Relaxed structures: K2RuBr6

One point defect at a time was put into K2RuBr6: Ru-on-Br antisite; Ru vacancy; K interstitial. The perfect cell has 36 atoms. Its lattice was held, and the atoms relaxed.

K2RuBr6 (Fm-3m), spin-polarized, relaxed in PBEsol:
{"group": "Fm-3m", "cell": {"a": 10.162}, "sites": [["Br", "24e", 0, 0, 0.2429], ["K", "8c", 0.25, 0.25, 0.25], ["Ru", "4a", 0, 0, 0]]}

A neutral Ru-on-Br antisite in K2RuBr6 (Fm-3m), 36-atom cell, spin-polarized, relaxed in r2SCAN:
{"group": "P4mm", "cell": {"a": 10.325, "c": 10.325}, "sites": [["Br", "1a", 0, 0, 0.273], ["Br", "1a", 0, 0, 0.786], ["Br", "1b", 0.5, 0.5, 0.3032], ["Br", "2c", 0, 0.5, 0.2906], ["Br", "2c", 0, 0.5, 0.7719], ["Br", "4e", 0, 0.2426, 0.03], ["Br", "4e", 0, 0.2586, 0.5265], ["Br", "4f", 0.2513, 0.5, 0.5238], ["Br", "4f", 0.2805, 0.5, 0.8816], ["K", "4d", 0.2182, 0.2182, 0.7585], ["K", "4d", 0.2401, 0.2401, 0.2874], ["Ru", "1a", 0, 0, 0.031], ["Ru", "1b", 0.5, 0.5, 0.5803], ["Ru", "1b", 0.5, 0.5, 0.7984], ["Ru", "2c", 0, 0.5, 0.536]]}

A neutral Ru-on-Br antisite in K2RuBr6 (Fm-3m), 36-atom cell, spin-polarized, relaxed in PBEsol:
{"group": "P4mm", "cell": {"a": 10.162, "c": 10.162}, "sites": [["Br", "1a", 0, 0, 0.2751], ["Br", "1a", 0, 0, 0.7876], ["Br", "1b", 0.5, 0.5, 0.3049], ["Br", "2c", 0, 0.5, 0.2897], ["Br", "2c", 0, 0.5, 0.7742], ["Br", "4e", 0, 0.2443, 0.0316], ["Br", "4e", 0, 0.2571, 0.5273], ["Br", "4f", 0.2502, 0.5, 0.5221], ["Br", "4f", 0.2782, 0.5, 0.8816], ["K", "4d", 0.2185, 0.2185, 0.7601], ["K", "4d", 0.2406, 0.2406, 0.2831], ["Ru", "1a", 0, 0, 0.0327], ["Ru", "1b", 0.5, 0.5, 0.5769], ["Ru", "1b", 0.5, 0.5, 0.7986], ["Ru", "2c", 0, 0.5, 0.5364]]}

A neutral Ru vacancy in K2RuBr6 (Fm-3m), 36-atom cell, spin-polarized, relaxed in r2SCAN:
{"group": "Pm-3m", "cell": {"a": 10.325}, "sites": [["Br", "6e", 0, 0, 0.2595], ["Br", "6f", 0.2397, 0.5, 0.5], ["Br", "12h", 0, 0.2596, 0.5], ["K", "8g", 0.2287, 0.2287, 0.2287], ["Ru", "3c", 0, 0.5, 0.5]]}

A neutral Ru vacancy in K2RuBr6 (Fm-3m), 36-atom cell, spin-polarized, relaxed in PBEsol:
{"group": "Pm-3m", "cell": {"a": 10.162}, "sites": [["Br", "6e", 0, 0, 0.2566], ["Br", "6f", 0.2417, 0.5, 0.5], ["Br", "12h", 0, 0.2571, 0.5], ["K", "8g", 0.2329, 0.2329, 0.2329], ["Ru", "3c", 0, 0.5, 0.5]]}

A neutral K interstitial in K2RuBr6 (Fm-3m), 36-atom cell, spin-polarized, relaxed in r2SCAN:
{"group": "Pm-3m", "cell": {"a": 10.325}, "sites": [["Br", "6e", 0, 0, 0.2414], ["Br", "6f", 0.2334, 0.5, 0.5], ["Br", "12h", 0, 0.2585, 0.5], ["K", "1b", 0.5, 0.5, 0.5], ["K", "8g", 0.2442, 0.2442, 0.2442], ["Ru", "1a", 0, 0, 0], ["Ru", "3c", 0, 0.5, 0.5]]}

A neutral K interstitial in K2RuBr6 (Fm-3m), 36-atom cell, spin-polarized, relaxed in PBEsol:
{"group": "Pm-3m", "cell": {"a": 10.162}, "sites": [["Br", "6e", 0, 0, 0.2432], ["Br", "6f", 0.2339, 0.5, 0.5], ["Br", "12h", 0, 0.2566, 0.5], ["K", "1b", 0.5, 0.5, 0.5], ["K", "8g", 0.2425, 0.2425, 0.2425], ["Ru", "1a", 0, 0, 0], ["Ru", "3c", 0, 0.5, 0.5]]}
